Relaxed structures from a DFT study of interstitial H in amorphous In-Ga oxide (In:Ga = 3:1)

They can include metastable forms and reference structures, such as a clean host or a free molecule. Learned potentials proposed many of the starting structures, and made any amorphous part.

A periodic cell (Ga18HIn54O108, charge +1), relaxed in r2SCAN:
181
Lattice="13.2629 0 0 0 13.2629 0 0 0 13.2629" pbc="T T T"
O 8.591 6.055 0.025
O 9.079 1.174 0.222
O 1.513 1.359 0.179
O 4.344 10.007 0.175
O 5.22 7.452 0.4
Ga 7.296 1.513 0.46
O 10.636 8.769 0.493
O 4.053 12.676 0.785
O 0.662 4.202 0.896
O 7.728 9.072 0.994
O 12.329 11.709 1.006
In 7.339 4.837 1.073
O 0.988 9.277 1.125
O 9.468 11.375 1.143
In 12.001 5.076 1.206
In 2.585 10.793 1.153
In 10.342 2.306 1.406
In 4.016 6.095 1.455
In 9.151 7.567 1.528
O 2.016 6.711 1.603
In 5.646 9.183 1.635
O 2.886 2.943 1.713
O 6.36 11.393 1.652
O 5.479 4.693 1.851
In 11.183 10.184 1.976
O 6.527 1.371 2.143
O 8.668 3.594 2.182
O 10.634 6.243 2.208
In 1.704 1.271 2.34
O 1.511 12.251 2.312
O 11.639 3.433 2.414
In 5.245 12.942 2.571
In 8.123 10.705 2.659
In 4.594 3.099 2.83
In 1.437 4.651 2.773
O 7.864 6.327 2.766
In 0.593 7.883 2.757
Ga 12.998 12.286 2.984
O 13.016 0.864 3.06
O 4.624 7.661 3.063
O 9.622 9.195 3.1
O 3.53 10.348 3.058
O 9.818 1.352 3.27
O 3.506 0.625 3.383
O 11.27 11.787 3.417
O 13.231 5.996 3.485
O 12.454 9.26 3.511
O 3.378 4.872 3.553
In 9.574 5.13 3.59
O 6.664 9.35 3.598
In 7.841 2.277 3.682
O 1.011 3.054 4.049
In 6.516 7.19 4.031
Ga 3.513 8.751 4.12
In 2.672 12.024 4.123
Ga 10.04 12.962 4.065
In 12.178 2.405 4.226
O 8.427 12.114 4.2
O 5.739 2.543 4.414
O 1.701 8.572 4.383
O 5.598 12.029 4.457
O 0.529 11.664 4.74
In 10.78 8.767 4.798
O 11.056 4.146 4.886
O 8.326 3.997 4.978
O 5.773 5.447 5.035
Ga 5.955 10.291 5.035
O 10.039 6.754 5.087
Ga 3.938 5.336 5.228
Ga 0.289 9.802 5.229
In 12.247 5.822 5.475
O 10.915 0.256 5.625
O 8.056 1.314 5.585
O 4.455 9.392 5.596
O 3.478 7.003 5.81
O 12.674 7.834 5.87
In 7.035 12.726 5.89
O 2.708 1.457 6.045
O 6.945 7.718 6
In 4.725 1.998 6.143
In 1.463 3.163 6.123
Ga 6.958 4.606 6.124
O 11.9 10.32 6.086
O 3.006 11.875 6.09
H 7.637 1.948 6.191
O 12.699 2.417 6.309
O 3.611 3.955 6.422
O 0.925 5.275 6.52
In 1.482 7.425 6.485
O 9.529 9.255 6.453
O 6.974 10.654 6.536
In 9.901 4.055 6.637
In 12.381 12.288 6.663
In 8.821 7.23 6.782
O 1.369 9.513 6.805
O 5.516 0.329 7.015
In 5.116 7.801 7.019
Ga 2.446 0.038 7.093
Ga 9.826 0.678 7.114
O 6.326 3.223 7.205
Ga 8.672 10.682 7.333
O 8.666 12.549 7.281
O 8.226 5.232 7.353
O 11.253 5.424 7.366
In 3.07 10.406 7.553
O 0.675 0.078 7.708
O 9.364 2.38 7.734
O 5.369 6.008 8.025
In 11.408 9.364 7.964
O 11.256 0.25 8.249
In 12.666 1.921 8.321
O 1.236 3.103 8.321
O 4.642 9.348 8.342
In 4.586 4.078 8.377
Ga 1.274 5.106 8.499
O 1.929 6.912 8.471
O 10.003 7.567 8.503
O 3.106 12.404 8.601
O 12.497 11.126 8.65
O 4.075 2.02 8.8
In 7.691 3.017 8.947
Ga 11.572 6.346 8.944
O 9.742 10.499 8.855
In 5.017 0.047 9.045
O 12.524 7.975 9.027
O 7.157 8.463 9.112
O 6.479 11.712 9.299
O 12.968 5.121 9.424
Ga 6.056 9.923 9.448
In 0.966 12.143 9.526
O 1.954 10.2 9.569
O 2.931 4.619 9.654
O 6.711 1.309 9.836
Ga 8.787 7.962 9.838
In 6.256 6.254 9.865
In 1.152 8.209 9.941
In 10.951 11.983 9.906
In 2.434 2.516 10.037
O 6.065 4.062 9.989
O 12.147 2.179 10.305
O 8.19 6.266 10.335
O 1.72 0.628 10.613
O 8.982 3.382 10.563
In 7.639 12.869 10.722
O 11.062 6.18 10.791
O 9.65 0.129 10.89
O 4.609 6.677 11.006
O 5.237 9.591 11.069
O 12.798 12.511 11.072
Ga 3.087 5.637 11.224
In 3.29 10.535 11.159
O 4.37 12.376 11.163
O 1.379 6.39 11.279
O 9.53 8.621 11.313
In 10.356 2.103 11.382
In 5.73 2.494 11.437
In 12.894 4.908 11.496
O 1.085 3.326 11.607
In 9.397 5.148 11.627
O 13.202 8.973 11.668
O 3.717 2.262 11.847
O 2.744 8.552 11.786
In 0.071 1.279 11.859
O 10.799 11.046 11.912
In 11.396 7.946 11.966
O 7.492 11.225 11.96
Ga 4.574 8.204 12.124
In 3.038 0.274 12.397
O 6.432 0.53 12.424
In 13.07 10.909 12.486
O 1.892 11.492 12.485
O 11.035 4.015 12.616
In 8.972 10.022 12.738
O 3.27 4.912 12.912
In 5.671 11.728 12.882
O 11.563 1.242 13.019
O 6.95 3.192 12.992
In 1.244 7.639 13.039
O 12.619 6.527 13.062
Ga 2.144 3.378 13.228
In 10.501 12.71 13.187

A periodic cell (Ga18HIn54O108, charge +1), relaxed in HSE06:
181
Lattice="13.2629 0 0 0 13.2629 0 0 0 13.2629" pbc="T T T"
Ga 2.106 3.39 0.008
O 8.603 6.021 0.012
O 9.079 1.157 0.215
O 1.513 1.348 0.166
O 4.332 10.035 0.179
O 5.201 7.484 0.386
Ga 7.295 1.488 0.46
O 10.637 8.768 0.486
O 4.035 12.706 0.791
O 12.287 11.685 0.905
O 0.661 4.207 0.959
O 7.742 9.056 0.981
In 7.359 4.816 1.064
O 0.995 9.239 1.136
O 9.463 11.366 1.12
In 11.967 5.011 1.151
In 2.557 10.768 1.155
In 4.018 6.131 1.438
In 10.299 2.238 1.459
In 9.169 7.557 1.511
O 2.019 6.709 1.615
In 5.663 9.194 1.607
O 6.354 11.383 1.646
O 2.886 2.887 1.735
O 5.485 4.732 1.812
In 11.207 10.204 1.95
O 6.546 1.329 2.142
O 8.66 3.578 2.186
O 10.623 6.182 2.162
In 1.778 1.156 2.279
O 1.466 12.18 2.349
O 11.633 3.372 2.388
In 8.136 10.694 2.634
In 5.245 12.93 2.571
In 4.581 3.188 2.818
In 1.431 4.713 2.806
O 7.884 6.331 2.764
In 0.604 7.908 2.782
O 4.645 7.662 3.048
O 3.526 10.335 3.043
O 9.656 9.207 3.069
O 13.15 0.889 3.181
Ga 13.035 12.314 3.165
O 9.738 1.298 3.265
O 3.485 0.517 3.403
O 11.29 11.838 3.364
O 3.389 4.903 3.548
O 13.242 6.051 3.523
O 12.459 9.288 3.518
In 9.578 5.134 3.589
O 6.684 9.339 3.569
In 7.811 2.272 3.674
In 6.525 7.191 4.014
Ga 3.534 8.746 4.106
In 2.688 11.954 4.144
Ga 10.022 12.941 4.085
In 12.275 2.492 4.232
O 1.007 3.214 4.152
O 8.449 12.037 4.221
O 5.693 2.55 4.376
O 1.729 8.585 4.389
O 5.624 12.013 4.445
In 10.782 8.801 4.778
O 0.541 11.643 4.826
O 11.074 4.177 4.878
O 8.337 3.987 4.958
O 5.789 5.448 5.026
Ga 5.991 10.277 5.012
O 10.081 6.785 5.064
Ga 3.958 5.34 5.233
Ga 0.288 9.753 5.282
O 8.002 1.298 5.549
In 12.26 5.859 5.481
O 10.904 0.201 5.644
O 4.502 9.365 5.558
O 3.492 6.993 5.835
O 12.735 7.859 5.865
In 7.014 12.718 5.894
O 6.96 7.704 5.982
O 2.715 1.484 6.081
In 4.727 2.018 6.13
Ga 6.981 4.608 6.11
O 11.899 10.314 6.11
O 3.021 11.865 6.107
H 7.632 1.931 6.179
In 1.47 3.188 6.184
O 12.695 2.429 6.335
O 3.632 3.965 6.43
O 9.531 9.261 6.424
In 1.516 7.418 6.52
O 6.984 10.653 6.526
In 9.919 4.064 6.624
O 0.931 5.297 6.574
In 8.848 7.241 6.748
In 12.375 12.274 6.699
O 1.408 9.497 6.829
O 5.506 0.354 7.005
In 5.141 7.804 7.008
Ga 2.446 0.038 7.082
Ga 9.83 0.672 7.119
O 6.338 3.241 7.202
O 8.259 5.258 7.298
O 11.247 5.455 7.35
Ga 8.687 10.696 7.292
O 8.649 12.563 7.269
In 3.066 10.421 7.592
O 0.678 0.073 7.707
O 9.338 2.386 7.687
O 5.363 6.021 8.042
In 11.395 9.384 7.982
O 11.255 0.263 8.252
In 12.679 1.912 8.327
O 4.653 9.359 8.304
O 1.228 3.11 8.357
In 4.596 4.082 8.382
Ga 1.271 5.126 8.53
O 1.921 6.931 8.512
O 9.983 7.591 8.492
O 3.103 12.421 8.601
O 12.494 11.145 8.655
O 4.08 2.037 8.818
O 9.753 10.531 8.813
In 7.689 2.985 8.948
Ga 11.563 6.371 8.933
In 5.013 0.065 9.029
O 12.518 7.994 9.012
O 7.137 8.471 9.149
O 6.442 11.724 9.314
O 12.95 5.141 9.424
Ga 6.035 9.929 9.451
In 0.967 12.159 9.525
O 1.944 10.219 9.6
O 2.933 4.618 9.661
O 6.704 1.304 9.842
Ga 8.771 7.953 9.841
In 6.243 6.246 9.874
In 10.934 12.006 9.893
O 6.078 4.051 9.983
In 1.132 8.222 9.956
In 2.443 2.523 10.056
O 12.146 2.16 10.299
O 8.172 6.262 10.331
O 1.71 0.641 10.618
O 8.993 3.373 10.55
In 7.622 12.856 10.73
O 9.615 0.152 10.833
O 11.039 6.209 10.769
O 4.605 6.646 11.027
O 5.183 9.577 11.046
O 12.795 12.513 11.053
Ga 3.072 5.622 11.239
In 3.268 10.533 11.2
O 4.347 12.362 11.181
O 1.373 6.388 11.288
O 9.52 8.62 11.311
In 10.356 2.09 11.372
In 5.738 2.488 11.435
In 12.884 4.915 11.475
O 1.075 3.333 11.635
In 9.402 5.147 11.595
O 13.178 8.962 11.67
O 3.738 2.246 11.826
O 2.721 8.544 11.808
In 0.063 1.281 11.855
O 10.745 11.07 11.857
In 11.378 7.936 11.975
O 7.455 11.212 11.959
Ga 4.55 8.193 12.102
In 3.044 0.281 12.382
O 6.432 0.519 12.419
In 13.055 10.907 12.433
O 1.871 11.483 12.505
O 11.071 4.037 12.552
In 8.958 10.027 12.721
O 3.244 4.903 12.931
In 5.649 11.744 12.89
O 11.549 1.239 12.998
O 6.936 3.168 13.004
O 12.609 6.503 13.048
In 1.222 7.617 13.052
In 10.527 12.688 13.182

A periodic cell (Ga18HIn54O108, charge +1), relaxed in r2SCAN:
181
Lattice="13.2629 0 0 0 13.2629 0 0 0 13.2629" pbc="T T T"
O 4.355 10.003 0.121
O 1.483 1.36 0.179
O 9.011 1.087 0.371
O 5.197 7.455 0.416
O 10.64 8.757 0.491
Ga 7.242 1.473 0.572
O 4.011 12.65 0.78
O 0.671 4.155 0.934
O 7.711 9.065 0.982
O 12.288 11.726 0.98
In 7.368 4.784 1.111
In 11.989 5.038 1.142
O 0.994 9.271 1.131
In 2.565 10.799 1.107
O 9.452 11.353 1.115
In 10.304 2.258 1.457
In 4 6.075 1.453
In 9.143 7.556 1.514
O 2.002 6.697 1.598
In 5.631 9.188 1.634
O 2.957 2.882 1.705
O 6.316 11.384 1.687
O 5.51 4.748 1.927
In 11.167 10.175 1.963
O 10.614 6.202 2.15
O 6.431 1.352 2.245
O 1.436 12.25 2.243
O 8.627 3.513 2.254
In 1.686 1.303 2.361
O 11.586 3.458 2.406
In 8.118 10.681 2.632
In 5.161 12.882 2.599
In 4.677 3.064 2.813
In 1.422 4.659 2.797
O 7.886 6.298 2.77
In 0.596 7.885 2.764
Ga 12.914 12.313 2.888
O 12.987 0.878 3.021
O 3.525 10.408 3.015
O 4.598 7.69 3.06
O 9.612 9.174 3.079
O 9.933 1.358 3.346
O 3.456 0.546 3.42
O 11.221 11.78 3.395
O 3.382 4.848 3.543
O 13.241 6.012 3.519
O 12.432 9.247 3.512
In 9.605 5.099 3.577
O 6.692 9.311 3.587
In 7.897 2.19 3.88
O 1.001 3.021 4.021
In 6.47 7.119 3.969
Ga 3.53 8.841 4.1
In 2.482 11.987 4.071
Ga 9.996 12.938 4.123
In 12.114 2.381 4.216
O 8.392 12.055 4.176
O 1.72 8.626 4.357
O 5.776 2.64 4.493
O 5.6 11.971 4.571
O 0.468 11.659 4.722
In 10.73 8.822 4.814
O 11.047 4.155 4.9
O 8.345 3.997 4.994
O 10.033 6.79 5.073
Ga 3.909 5.309 5.219
O 5.756 5.526 5.155
Ga 0.255 9.79 5.211
H 4.833 12.085 5.175
Ga 6.247 9.84 5.293
In 12.231 5.839 5.476
O 10.928 0.197 5.645
O 4.46 9.399 5.609
O 8.293 1.161 5.653
O 3.427 6.968 5.81
O 12.696 7.849 5.878
O 6.816 7.949 5.932
O 2.743 1.486 6.03
O 3.126 11.912 5.991
In 7.164 12.721 5.982
In 1.45 3.151 6.104
Ga 6.957 4.535 6.105
O 11.874 10.31 6.079
In 4.769 2.014 6.197
O 12.7 2.41 6.273
O 3.605 3.969 6.45
O 0.923 5.272 6.508
In 1.462 7.441 6.489
O 9.441 9.296 6.455
In 9.869 4.081 6.658
In 8.776 7.299 6.745
O 6.963 10.73 6.662
In 12.351 12.299 6.68
O 1.385 9.551 6.776
Ga 2.457 0.04 7.028
O 5.497 0.277 6.982
Ga 9.704 0.705 7.039
In 4.985 7.711 7.046
O 6.288 3.276 7.287
O 8.188 5.341 7.274
O 11.265 5.418 7.359
In 3.109 10.421 7.491
O 8.702 12.473 7.505
Ga 8.59 10.559 7.627
O 0.697 0.092 7.657
O 9.433 2.434 7.838
In 11.49 9.384 7.963
O 11.216 0.296 8.23
O 5.38 6.049 8.161
In 12.622 1.93 8.284
O 1.217 3.105 8.308
O 4.666 9.342 8.323
In 4.57 4.099 8.396
Ga 1.278 5.105 8.469
O 1.973 6.91 8.456
O 10.053 7.594 8.452
O 3.108 12.397 8.537
O 12.552 11.175 8.614
O 4.064 2.022 8.78
O 7.56 9.075 8.811
In 7.682 2.942 8.942
Ga 11.588 6.378 8.908
In 4.998 0.071 9.031
O 12.59 7.979 9.002
O 9.909 10.446 8.97
O 6.43 11.788 9.34
O 12.98 5.154 9.402
Ga 6.061 9.992 9.401
O 1.987 10.201 9.537
In 0.995 12.159 9.49
O 2.921 4.61 9.668
Ga 8.867 8.163 9.753
O 6.688 1.309 9.876
In 1.2 8.21 9.94
In 10.967 12.067 9.87
In 2.414 2.511 10.021
O 6.046 4.003 10.047
In 6.226 6.099 10.037
O 12.152 2.225 10.287
O 8.142 6.495 10.263
O 1.713 0.629 10.602
O 8.915 3.465 10.588
O 11.064 6.23 10.747
In 7.643 12.888 10.74
O 9.643 0.192 10.937
O 5.283 9.518 11.004
O 12.794 12.55 11.038
O 4.575 6.643 11.072
In 3.312 10.524 11.131
O 4.35 12.368 11.167
In 10.36 2.203 11.342
Ga 3.055 5.599 11.257
O 1.378 6.394 11.286
O 9.526 8.588 11.352
In 5.715 2.45 11.5
In 12.886 4.913 11.456
O 1.084 3.336 11.61
In 9.371 5.274 11.551
O 13.213 8.99 11.661
O 3.692 2.24 11.845
O 2.744 8.559 11.768
In 0.043 1.301 11.851
O 10.796 11.073 11.89
In 11.417 7.962 11.964
O 7.484 11.235 11.966
Ga 4.571 8.212 12.135
In 2.998 0.257 12.392
In 13.03 10.943 12.444
O 1.87 11.481 12.445
O 6.415 0.519 12.477
O 11.043 4.083 12.528
In 8.973 10.022 12.726
O 3.269 4.875 12.937
In 5.662 11.741 12.889
O 11.497 1.291 12.993
O 12.627 6.524 13.047
In 1.238 7.65 13.039
O 6.891 3.143 13.084
In 10.438 12.735 13.149
Ga 2.144 3.341 13.244
O 8.532 6.04 13.259

A periodic cell (Ga18HIn54O108, charge +1), relaxed in HSE06:
181
Lattice="13.2629 0 0 0 13.2629 0 0 0 13.2629" pbc="T T T"
Ga 2.115 3.349 0.006
O 4.352 10.018 0.119
O 1.484 1.358 0.164
O 9.013 1.077 0.379
O 5.179 7.478 0.403
O 10.629 8.753 0.492
Ga 7.242 1.459 0.572
O 4.006 12.669 0.779
O 0.671 4.166 0.971
O 7.718 9.053 0.975
O 12.277 11.709 0.967
In 7.379 4.764 1.11
In 11.976 5.009 1.121
O 1.014 9.243 1.144
In 2.557 10.787 1.103
O 9.446 11.347 1.104
In 4 6.093 1.425
In 10.277 2.23 1.49
In 9.147 7.546 1.508
O 2.011 6.693 1.599
In 5.644 9.193 1.611
O 2.953 2.849 1.719
O 6.306 11.376 1.682
O 5.505 4.764 1.889
In 11.166 10.178 1.956
O 10.592 6.156 2.122
O 6.445 1.331 2.243
O 1.42 12.217 2.241
In 1.725 1.231 2.318
O 8.623 3.51 2.265
O 11.594 3.419 2.381
In 8.116 10.678 2.619
In 5.158 12.889 2.593
In 4.662 3.119 2.81
In 1.426 4.685 2.817
O 7.892 6.299 2.773
In 0.611 7.895 2.78
Ga 12.924 12.31 2.936
O 4.615 7.693 3.046
O 3.524 10.41 3
O 13.063 0.876 3.087
O 9.617 9.181 3.066
O 9.899 1.334 3.346
O 3.427 0.486 3.42
O 11.222 11.793 3.375
O 3.391 4.853 3.549
O 13.252 6.036 3.526
O 12.424 9.24 3.511
In 9.602 5.106 3.585
O 6.702 9.301 3.575
In 7.887 2.186 3.881
In 6.467 7.116 3.954
O 0.995 3.107 4.082
Ga 3.551 8.852 4.079
In 2.475 11.945 4.071
Ga 9.983 12.927 4.13
In 12.188 2.438 4.207
O 8.401 12.015 4.175
O 1.748 8.633 4.348
O 5.752 2.635 4.465
O 5.6 12.018 4.552
O 0.472 11.618 4.723
In 10.724 8.862 4.804
O 11.062 4.182 4.893
O 8.356 3.99 4.992
O 5.772 5.522 5.145
O 10.071 6.824 5.06
H 4.831 12.112 5.147
Ga 3.926 5.304 5.227
Ga 0.267 9.749 5.235
Ga 6.282 9.794 5.295
In 12.244 5.867 5.474
O 8.28 1.135 5.626
O 4.492 9.375 5.582
O 10.903 0.14 5.666
O 3.441 6.947 5.849
O 6.832 7.929 5.923
O 12.77 7.85 5.866
O 3.119 11.904 5.988
In 7.15 12.712 5.968
O 2.751 1.507 6.062
In 1.449 3.16 6.142
Ga 6.978 4.548 6.108
O 11.889 10.286 6.103
In 4.775 2.029 6.184
O 12.693 2.411 6.284
O 9.438 9.305 6.445
O 3.626 3.969 6.459
O 0.926 5.272 6.545
In 1.493 7.429 6.523
O 6.97 10.727 6.642
In 9.891 4.088 6.652
In 8.817 7.306 6.726
In 12.335 12.282 6.697
O 1.429 9.533 6.78
Ga 2.452 0.035 7.011
O 5.502 0.305 6.973
Ga 9.687 0.695 7.034
In 5.005 7.708 7.043
O 8.22 5.366 7.239
O 6.3 3.295 7.288
O 11.257 5.454 7.347
In 3.116 10.433 7.5
O 8.667 12.482 7.504
O 0.692 0.075 7.643
Ga 8.59 10.569 7.623
O 9.406 2.443 7.799
In 11.486 9.407 7.995
O 11.204 0.301 8.229
O 5.377 6.055 8.178
In 12.628 1.904 8.28
O 1.204 3.101 8.334
O 4.682 9.354 8.287
In 4.576 4.097 8.4
Ga 1.261 5.108 8.492
O 1.946 6.913 8.496
O 10.038 7.615 8.458
O 3.11 12.406 8.525
O 12.555 11.193 8.62
O 4.07 2.035 8.802
O 7.571 9.124 8.836
In 7.684 2.921 8.944
Ga 11.577 6.398 8.91
O 9.928 10.49 8.944
In 4.998 0.091 9.007
O 12.581 7.996 9.006
O 12.957 5.164 9.414
Ga 6.048 10.009 9.4
O 6.397 11.808 9.357
In 0.998 12.166 9.486
O 1.982 10.213 9.557
O 2.92 4.605 9.67
Ga 8.847 8.159 9.763
O 6.689 1.31 9.883
In 10.964 12.092 9.875
In 2.418 2.512 10.034
O 6.056 3.994 10.047
In 6.211 6.081 10.049
In 1.183 8.223 9.956
O 12.152 2.19 10.275
O 8.111 6.511 10.292
O 1.706 0.634 10.601
O 8.936 3.465 10.572
O 11.037 6.255 10.744
In 7.63 12.884 10.75
O 9.62 0.205 10.916
O 5.242 9.505 10.976
O 12.802 12.545 11.031
O 4.569 6.621 11.089
In 3.294 10.524 11.156
O 4.331 12.352 11.186
In 10.37 2.197 11.329
Ga 3.04 5.588 11.262
O 1.372 6.397 11.298
O 9.535 8.621 11.34
In 5.72 2.443 11.501
In 12.883 4.924 11.454
In 9.37 5.27 11.539
O 1.074 3.34 11.625
O 13.191 8.993 11.677
In 0.039 1.298 11.844
O 3.708 2.222 11.826
O 2.727 8.556 11.779
O 10.78 11.103 11.882
In 11.404 7.96 11.976
O 7.461 11.231 11.968
Ga 4.553 8.209 12.116
In 3.001 0.26 12.382
In 13.018 10.952 12.433
O 6.419 0.514 12.474
O 11.066 4.092 12.493
O 1.855 11.475 12.46
In 8.962 10.031 12.721
O 3.252 4.864 12.942
In 5.647 11.752 12.894
O 11.489 1.284 12.978
O 12.618 6.512 13.042
In 1.223 7.641 13.049
O 6.889 3.128 13.087
In 10.444 12.733 13.159
O 8.536 6.01 13.255

A periodic cell (Ga18HIn54O108, charge -1), relaxed in r2SCAN:
181
Lattice="13.2629 0 0 0 13.2629 0 0 0 13.2629" pbc="T T T"
Ga 2.045 3.349 0.017
O 8.636 6.095 0.045
O 1.577 1.314 0.148
O 9.257 1.327 0.099
O 4.323 10.082 0.056
Ga 7.478 1.514 0.487
O 5.173 7.565 0.453
O 10.638 8.873 0.494
O 0.616 4.405 0.688
O 12.361 11.697 0.839
O 3.971 12.7 0.818
O 7.705 9.171 0.978
In 7.41 4.858 1.117
O 0.97 9.31 1.078
In 2.551 10.805 1.129
O 9.487 11.47 1.128
In 10.483 2.491 1.325
H 5.025 1.864 1.39
In 12.038 5.318 1.409
In 4.042 6.142 1.499
In 9.123 7.684 1.521
O 2.075 6.794 1.595
O 6.337 11.456 1.614
In 5.545 9.307 1.676
O 2.565 2.978 1.887
O 5.538 4.8 1.878
In 11.262 10.303 2.003
In 1.924 0.972 2.215
O 7.245 1.034 2.24
O 8.775 3.664 2.246
O 10.56 6.395 2.302
O 11.877 3.487 2.356
In 5.452 13.218 2.422
In 4.587 3.113 2.634
In 8.129 10.735 2.6
O 1.591 12.083 2.609
In 1.402 4.64 2.7
O 7.833 6.4 2.736
In 0.604 8 2.75
O 3.719 10.166 2.878
O 4.632 7.586 3.131
O 9.677 9.28 3.093
O 13.175 6.09 3.173
O 10.197 1.486 3.273
O 11.393 12.003 3.294
O 3.67 0.604 3.388
O 0.154 0.988 3.375
O 3.37 4.873 3.496
Ga 13.165 12.426 3.471
O 12.449 9.337 3.56
O 6.679 9.366 3.569
In 9.495 5.29 3.677
In 8.009 2.313 3.791
In 6.518 7.207 4.041
Ga 10.052 13.05 4.037
Ga 3.512 8.664 4.147
In 3.321 11.906 4.074
In 12.087 2.431 4.229
O 8.51 12.069 4.15
O 5.781 2.511 4.257
O 1.706 8.791 4.307
O 0.588 3.808 4.44
O 5.564 11.993 4.35
In 10.759 8.691 4.826
O 10.97 4.225 4.859
O 8.292 4.085 5.018
O 5.738 5.513 5.116
Ga 6.016 10.254 5.051
O 0.366 11.704 5.109
Ga 3.898 5.339 5.175
O 9.742 6.86 5.157
Ga 0.3 9.803 5.272
In 12.556 5.497 5.405
O 8.376 1.203 5.487
O 10.949 0.174 5.62
O 4.42 9.457 5.564
O 3.363 7.025 5.743
O 12.789 7.549 5.668
In 7.11 12.833 5.776
O 2.674 1.474 5.957
In 4.736 2.026 5.988
O 6.789 7.89 5.989
O 2.885 11.829 6.01
In 1.436 3.147 6.246
Ga 6.924 4.607 6.159
O 11.875 10.077 6.15
O 12.626 2.45 6.34
O 3.612 3.947 6.368
O 9.432 9.332 6.488
O 6.951 10.787 6.509
In 9.866 4.218 6.671
In 1.405 7.388 6.657
In 12.277 12.206 6.734
O 1.036 5.254 6.764
O 5.484 0.329 6.85
Ga 9.71 0.783 6.941
In 8.624 7.393 6.869
O 1.358 9.459 6.851
Ga 2.35 0.031 6.971
In 4.983 7.769 7.003
O 6.267 3.24 7.21
O 8.139 5.341 7.391
O 11.384 5.386 7.375
Ga 8.626 10.776 7.365
O 8.607 12.626 7.365
In 3.054 10.424 7.53
O 0.637 0.085 7.715
O 9.428 2.487 7.749
O 5.263 6.02 8.067
In 11.298 9.338 8.06
O 11.154 0.263 8.191
In 12.553 1.905 8.318
In 4.568 4.03 8.349
O 4.614 9.345 8.304
O 1.184 3.054 8.404
O 9.985 7.552 8.527
O 3.106 12.424 8.486
O 2.015 6.916 8.608
O 12.447 11.11 8.645
O 4.032 1.987 8.68
Ga 1.302 5.083 8.672
In 5.027 0.062 8.894
In 7.693 2.953 8.896
O 12.582 7.933 8.926
O 9.683 10.542 8.898
Ga 11.612 6.308 8.966
O 7.218 8.498 8.983
O 6.44 11.696 9.232
Ga 6.056 9.899 9.383
In 0.971 12.142 9.474
O 12.998 5.136 9.595
O 1.962 10.228 9.572
O 2.953 4.572 9.706
O 6.672 1.278 9.804
In 6.213 6.171 9.875
Ga 8.762 7.968 9.865
In 10.897 12.077 9.856
In 2.47 2.451 10.018
O 6.059 4.011 9.976
In 1.165 8.214 9.983
O 12.1 2.15 10.31
O 8.114 6.321 10.418
O 1.76 0.569 10.597
O 8.92 3.393 10.564
In 7.63 12.838 10.645
O 9.589 0.202 10.801
O 11.019 6.207 10.8
O 5.24 9.497 10.981
O 12.792 12.521 10.99
O 4.628 6.58 11.123
O 4.422 12.347 11.136
In 3.322 10.524 11.165
Ga 3.106 5.535 11.326
O 9.504 8.668 11.319
In 10.317 2.116 11.41
O 1.417 6.316 11.396
In 5.824 2.469 11.489
O 1.114 3.248 11.596
In 9.377 5.148 11.629
O 13.172 8.945 11.612
O 3.811 2.183 11.74
In 12.912 4.874 11.685
In 0.097 1.25 11.794
O 2.729 8.54 11.75
O 10.746 11.137 11.84
O 7.453 11.199 11.88
In 11.341 7.957 11.992
Ga 4.569 8.192 12.113
In 3.092 0.253 12.326
In 13.054 10.894 12.367
O 6.531 0.541 12.478
O 1.882 11.493 12.457
O 10.971 3.99 12.64
In 8.997 10.122 12.724
In 5.685 11.758 12.862
O 11.696 1.271 13.028
O 3.323 4.761 12.992
O 7.027 3.193 13.058
O 12.559 6.614 13.098
In 1.244 7.638 13.054
In 10.643 12.752 13.233
